Relaxed structures: Fd-3m C(100) on Pnma Ca2SiO4(110)

10 cells of C(100) on 1 of Ca2SiO4(110), with [011] along [001]; the film is strained by +3.7% and +0.8% in the plane and −0.5% along its normal. The learned potential PET-MAD placed the film on the substrate, for up to three pairs of terminations. DFT then relaxed up to 6 Å on each side of the interface, with the rest of the substrate held and the rest of the film rigid, and the same atoms of each slab alone.

The interface (C160Ca28H20O56Si14), relaxed in r2SCAN+rVV10:
278
Lattice="5.0723 0 0 0 13.0517 0 0 0 53.76" pbc="T T F"
Ca 0.03 1.262 7.09
O 3.685 12.893 7.883
O 3.659 2.364 8.243
O 1.347 1.004 8.797
Si 2.979 0.984 8.852
O 1.413 10.24 9.254
Ca 0.015 12.044 9.613
Ca 5.058 8.549 10.016
Ca 5.025 2.622 10.258
O 3.59 0.774 10.351
Si 2.142 10.373 10.71
O 3.775 10.4 10.677
O 4.145 4.394 11.07
O 4.109 7.088 11.236
O 1.489 11.734 11.39
O 1.511 9.133 11.589
Si 4.693 5.706 11.889
O 1.226 5.731 11.96
O 1.066 2.128 12.104
Ca 2.584 0.362 12.531
Ca 2.495 4.009 12.63
Ca 5.068 10.514 12.739
Ca 2.478 7.415 12.9
O 3.971 5.612 13.381
Si 0.371 2.137 13.604
O 3.821 2.138 13.566
O 3.563 9.212 13.923
O 3.564 11.824 13.964
O 1.028 0.823 14.333
O 1.026 3.435 14.375
O 1.276 10.476 14.686
Si 2.902 10.512 14.708
O 1.508 6.964 14.97
Ca 5.019 5.158 15.415
Ca 2.536 2.189 15.592
Ca 0 8.715 15.592
Ca 0.053 12.271 15.77
O 3.564 10.465 16.215
Si 2.17 6.918 16.477
O 3.796 6.954 16.499
O 4.046 0.943 16.81
O 4.044 3.555 16.852
O 1.508 5.606 17.221
O 1.51 8.218 17.262
O 1.26 2.207 17.573
Si 4.707 2.243 17.595
O 1.028 11.747 17.858
Ca 2.59 9.941 18.302
Ca 2.536 0.446 18.48
Ca 0 6.972 18.48
Ca 2.483 4.003 18.657
O 4.044 2.197 19.102
Si 0.366 11.7 19.365
O 3.812 11.737 19.386
O 3.563 5.726 19.697
O 3.564 8.338 19.739
O 1.028 10.389 20.108
O 1.026 13.001 20.149
O 1.276 6.99 20.46
Si 2.902 7.026 20.482
O 1.508 3.478 20.745
Ca 5.019 1.672 21.19
Ca 0 5.229 21.367
Ca 2.536 11.755 21.367
Ca 0.053 8.786 21.544
O 3.564 6.979 21.989
Si 2.17 3.432 22.252
O 3.796 3.468 22.274
O 4.044 0.069 22.626
O 4.046 10.509 22.585
O 1.531 2.1 22.985
O 1.488 4.704 23.048
O 1.258 11.789 23.39
Si 4.706 11.807 23.354
O 1.098 8.324 23.584
Ca 2.587 6.499 24.051
Ca 0.005 3.385 24.22
Ca 2.58 9.96 24.342
Ca 2.497 0.535 24.436
O 4.014 11.81 24.854
O 3.838 8.199 24.985
Si 0.373 8.242 25.07
O 3.585 4.812 25.363
O 3.594 2.215 25.579
O 0.969 6.88 25.745
O 0.903 9.562 25.876
O 1.308 3.559 26.272
Si 2.943 3.578 26.251
O 1.504 0.15 26.573
Ca 0.061 11.377 26.727
Ca 0.036 5.372 26.946
Ca 0 1.902 27.375
O 3.668 3.734 27.706
Si 2.133 12.99 28.077
O 3.767 12.97 28.123
O 1.451 11.604 28.655
O 1.433 1.083 29.036
Ca 0.016 12.696 29.879
C 1.026 1.982 32.645
C 4.722 1.982 32.636
C 1.028 4.592 32.641
C 4.728 4.595 32.642
C 1.027 7.206 32.639
C 4.726 7.202 32.641
C 1.029 9.817 32.645
C 4.724 9.818 32.642
C 1.037 12.429 32.649
C 4.707 12.425 32.629
C 1.517 0.68 33.307
C 4.245 0.679 33.311
C 1.514 3.287 33.299
C 4.244 3.289 33.299
C 1.511 5.9 33.299
C 4.24 5.898 33.301
C 1.516 8.51 33.3
C 4.245 8.51 33.298
C 1.512 11.123 33.303
C 4.239 11.121 33.308
C 2.881 0.682 34.104
C 2.879 3.29 34.094
C 2.875 5.9 34.098
C 2.882 8.512 34.096
C 2.875 11.12 34.102
C 0.341 0.678 34.359
C 0.342 3.291 34.353
C 0.34 5.899 34.353
C 0.343 8.513 34.354
C 0.337 11.122 34.357
C 2.879 1.988 35.045
C 2.878 4.594 35.042
C 2.876 7.207 35.041
C 2.878 9.815 35.044
C 2.876 12.426 35.045
C 0.343 1.985 35.184
C 0.342 4.595 35.185
C 0.34 7.206 35.185
C 0.342 9.818 35.188
C 0.34 12.426 35.186
C 1.622 1.986 36.007
C 4.136 1.986 36.006
C 1.622 4.596 36.005
C 4.133 4.596 36.005
C 1.622 7.207 36.005
C 4.132 7.206 36.005
C 1.624 9.817 36.007
C 4.133 9.817 36.007
C 1.621 12.427 36.007
C 4.132 12.427 36.007
C 1.61 0.681 36.89
C 4.146 0.681 36.89
C 1.61 3.291 36.89
C 4.146 3.291 36.89
C 1.61 5.901 36.89
C 4.146 5.901 36.89
C 1.61 8.512 36.89
C 4.146 8.512 36.89
C 1.61 11.122 36.89
C 4.146 11.122 36.89
C 0.342 0.681 37.775
C 2.878 0.681 37.775
C 0.342 3.291 37.775
C 2.878 3.291 37.775
C 0.342 5.901 37.775
C 2.878 5.901 37.775
C 0.342 8.512 37.775
C 2.878 8.512 37.775
C 0.342 11.122 37.775
C 2.878 11.122 37.775
C 0.342 1.986 38.661
C 2.878 1.986 38.661
C 0.342 4.596 38.661
C 2.878 4.596 38.661
C 0.342 7.207 38.661
C 2.878 7.207 38.661
C 0.342 9.817 38.661
C 2.878 9.817 38.661
C 0.342 12.427 38.661
C 2.878 12.427 38.661
C 1.61 1.986 39.546
C 4.146 1.986 39.546
C 1.61 4.596 39.546
C 4.146 4.596 39.546
C 1.61 7.207 39.546
C 4.146 7.207 39.546
C 1.61 9.817 39.546
C 4.146 9.817 39.546
C 1.61 12.427 39.546
C 4.146 12.427 39.546
C 1.61 0.681 40.431
C 4.146 0.681 40.431
C 1.61 3.291 40.431
C 4.146 3.291 40.431
C 1.61 5.901 40.431
C 4.146 5.901 40.431
C 1.61 8.512 40.431
C 4.146 8.512 40.431
C 1.61 11.122 40.431
C 4.146 11.122 40.431
C 0.342 0.681 41.317
C 2.878 0.681 41.317
C 0.342 3.291 41.317
C 2.878 3.291 41.317
C 0.342 5.901 41.317
C 2.878 5.901 41.317
C 0.342 8.512 41.317
C 2.878 8.512 41.317
C 0.342 11.122 41.317
C 2.878 11.122 41.317
C 0.342 1.986 42.198
C 2.878 1.986 42.198
C 0.342 4.596 42.198
C 2.878 4.596 42.198
C 0.342 7.207 42.198
C 2.878 7.207 42.198
C 0.342 9.817 42.198
C 2.878 9.817 42.198
C 0.342 12.428 42.198
C 2.878 12.428 42.198
C 1.61 1.986 43.081
C 4.146 1.986 43.081
C 1.61 4.596 43.081
C 4.146 4.596 43.081
C 1.61 7.207 43.081
C 4.146 7.207 43.081
C 1.61 9.817 43.081
C 4.146 9.817 43.081
C 1.61 12.427 43.081
C 4.146 12.427 43.081
C 1.608 0.681 43.959
C 4.144 0.681 43.959
C 1.608 3.291 43.959
C 4.144 3.291 43.959
C 1.608 5.902 43.959
C 4.144 5.902 43.959
C 1.608 8.512 43.959
C 4.144 8.512 43.959
C 1.608 11.122 43.959
C 4.144 11.122 43.959
C 0.336 0.681 44.855
C 2.872 0.681 44.855
C 0.336 3.292 44.855
C 2.872 3.292 44.855
C 0.336 5.902 44.855
C 2.872 5.902 44.855
C 0.336 8.512 44.855
C 2.872 8.512 44.855
C 0.336 11.123 44.855
C 2.872 11.123 44.855
C 0.489 1.986 45.682
C 3.025 1.986 45.682
C 0.489 4.596 45.682
C 3.025 4.596 45.682
C 0.489 7.207 45.682
C 3.025 7.207 45.682
C 0.489 9.817 45.682
C 3.025 9.817 45.682
C 0.489 12.428 45.682
C 3.025 12.428 45.682
H 1.502 1.983 45.92
H 4.038 1.983 45.92
H 1.502 4.593 45.92
H 4.038 4.593 45.92
H 1.502 7.204 45.92
H 4.038 7.204 45.92
H 1.502 9.814 45.92
H 4.038 9.814 45.92
H 1.502 12.424 45.92
H 4.038 12.424 45.92
H 0.101 1.986 46.703
H 2.637 1.986 46.703
H 0.101 4.596 46.703
H 2.637 4.596 46.703
H 0.101 7.207 46.703
H 2.637 7.207 46.703
H 0.101 9.817 46.703
H 2.637 9.817 46.703
H 0.101 12.427 46.703
H 2.637 12.427 46.703

The strained slab of Fd-3m C(100) alone (C160H20), relaxed in r2SCAN+rVV10:
180
Lattice="5.0723 0 0 0 13.0517 0 0 0 28" pbc="T T F"
C 1.049 2.017 6.963
C 4.749 2.018 6.956
C 1.054 4.624 6.96
C 4.754 4.623 6.962
C 1.05 7.234 6.965
C 4.75 7.236 6.961
C 1.05 9.846 6.962
C 4.75 9.846 6.964
C 1.053 12.457 6.963
C 4.753 12.461 6.965
C 1.538 0.712 7.621
C 4.268 0.716 7.62
C 1.538 3.321 7.624
C 4.268 3.319 7.621
C 1.538 5.928 7.621
C 4.267 5.929 7.616
C 1.536 8.542 7.62
C 4.267 8.54 7.62
C 1.537 11.15 7.619
C 4.269 11.154 7.62
C 2.903 0.715 8.416
C 2.904 3.319 8.418
C 2.904 5.933 8.417
C 2.902 8.542 8.415
C 2.902 11.154 8.417
C 0.366 0.714 8.677
C 0.365 3.323 8.677
C 0.364 5.931 8.673
C 0.366 8.543 8.675
C 0.367 11.153 8.675
C 2.903 2.016 9.365
C 2.904 4.627 9.361
C 2.903 7.239 9.361
C 2.902 9.846 9.361
C 2.901 12.462 9.36
C 0.365 2.019 9.505
C 0.365 4.628 9.505
C 0.367 7.236 9.503
C 0.366 9.848 9.505
C 0.366 12.459 9.505
C 1.645 2.017 10.322
C 4.16 2.017 10.324
C 1.646 4.628 10.321
C 4.158 4.627 10.325
C 1.648 7.238 10.324
C 4.158 7.238 10.323
C 1.646 9.848 10.325
C 4.158 9.848 10.325
C 1.647 12.458 10.324
C 4.157 12.458 10.323
C 1.634 0.712 11.208
C 4.17 0.712 11.208
C 1.634 3.322 11.208
C 4.17 3.322 11.208
C 1.634 5.933 11.208
C 4.17 5.933 11.208
C 1.634 8.543 11.208
C 4.17 8.543 11.208
C 1.634 11.153 11.208
C 4.17 11.153 11.208
C 0.366 0.712 12.093
C 2.902 0.712 12.093
C 0.366 3.322 12.093
C 2.902 3.322 12.093
C 0.366 5.933 12.093
C 2.902 5.933 12.093
C 0.366 8.543 12.093
C 2.902 8.543 12.093
C 0.366 11.153 12.093
C 2.902 11.153 12.093
C 0.366 2.017 12.979
C 2.902 2.017 12.979
C 0.366 4.627 12.979
C 2.902 4.627 12.979
C 0.366 7.238 12.979
C 2.902 7.238 12.979
C 0.366 9.848 12.979
C 2.902 9.848 12.979
C 0.366 12.458 12.979
C 2.902 12.458 12.979
C 1.634 2.017 13.864
C 4.17 2.017 13.864
C 1.634 4.627 13.864
C 4.17 4.627 13.864
C 1.634 7.238 13.864
C 4.17 7.238 13.864
C 1.634 9.848 13.864
C 4.17 9.848 13.864
C 1.634 12.458 13.864
C 4.17 12.458 13.864
C 1.634 0.712 14.749
C 4.17 0.712 14.749
C 1.634 3.322 14.749
C 4.17 3.322 14.749
C 1.634 5.933 14.749
C 4.17 5.933 14.749
C 1.634 8.543 14.749
C 4.17 8.543 14.749
C 1.634 11.153 14.749
C 4.17 11.153 14.749
C 0.366 0.712 15.634
C 2.902 0.712 15.634
C 0.366 3.322 15.634
C 2.902 3.322 15.634
C 0.366 5.933 15.634
C 2.902 5.933 15.634
C 0.366 8.543 15.634
C 2.902 8.543 15.634
C 0.366 11.153 15.634
C 2.902 11.153 15.634
C 0.366 2.017 16.516
C 2.902 2.017 16.516
C 0.366 4.628 16.516
C 2.902 4.628 16.516
C 0.366 7.238 16.516
C 2.902 7.238 16.516
C 0.366 9.848 16.516
C 2.902 9.848 16.516
C 0.366 12.459 16.516
C 2.902 12.459 16.516
C 1.635 2.017 17.399
C 4.171 2.017 17.399
C 1.635 4.627 17.399
C 4.171 4.627 17.399
C 1.635 7.238 17.399
C 4.171 7.238 17.399
C 1.635 9.848 17.399
C 4.171 9.848 17.399
C 1.635 12.458 17.399
C 4.171 12.458 17.399
C 1.632 0.712 18.277
C 4.168 0.712 18.277
C 1.632 3.322 18.277
C 4.168 3.322 18.277
C 1.632 5.933 18.277
C 4.168 5.933 18.277
C 1.632 8.543 18.277
C 4.168 8.543 18.277
C 1.632 11.153 18.277
C 4.168 11.153 18.277
C 0.361 0.712 19.173
C 2.897 0.712 19.173
C 0.361 3.323 19.173
C 2.897 3.323 19.173
C 0.361 5.933 19.173
C 2.897 5.933 19.173
C 0.361 8.543 19.173
C 2.897 8.543 19.173
C 0.361 11.154 19.173
C 2.897 11.154 19.173
C 0.514 2.017 20
C 3.05 2.017 20
C 0.514 4.628 20
C 3.05 4.628 20
C 0.514 7.238 20
C 3.05 7.238 20
C 0.514 9.848 20
C 3.05 9.848 20
C 0.514 12.459 20
C 3.05 12.459 20
H 1.526 2.014 20.238
H 4.062 2.014 20.238
H 1.526 4.624 20.238
H 4.062 4.624 20.238
H 1.526 7.235 20.238
H 4.062 7.235 20.238
H 1.526 9.845 20.238
H 4.062 9.845 20.238
H 1.526 12.455 20.238
H 4.062 12.455 20.238
H 0.126 2.017 21.02
H 2.662 2.017 21.02
H 0.126 4.627 21.02
H 2.662 4.627 21.02
H 0.126 7.238 21.02
H 2.662 7.238 21.02
H 0.126 9.848 21.02
H 2.662 9.848 21.02
H 0.126 12.458 21.02
H 2.662 12.458 21.02
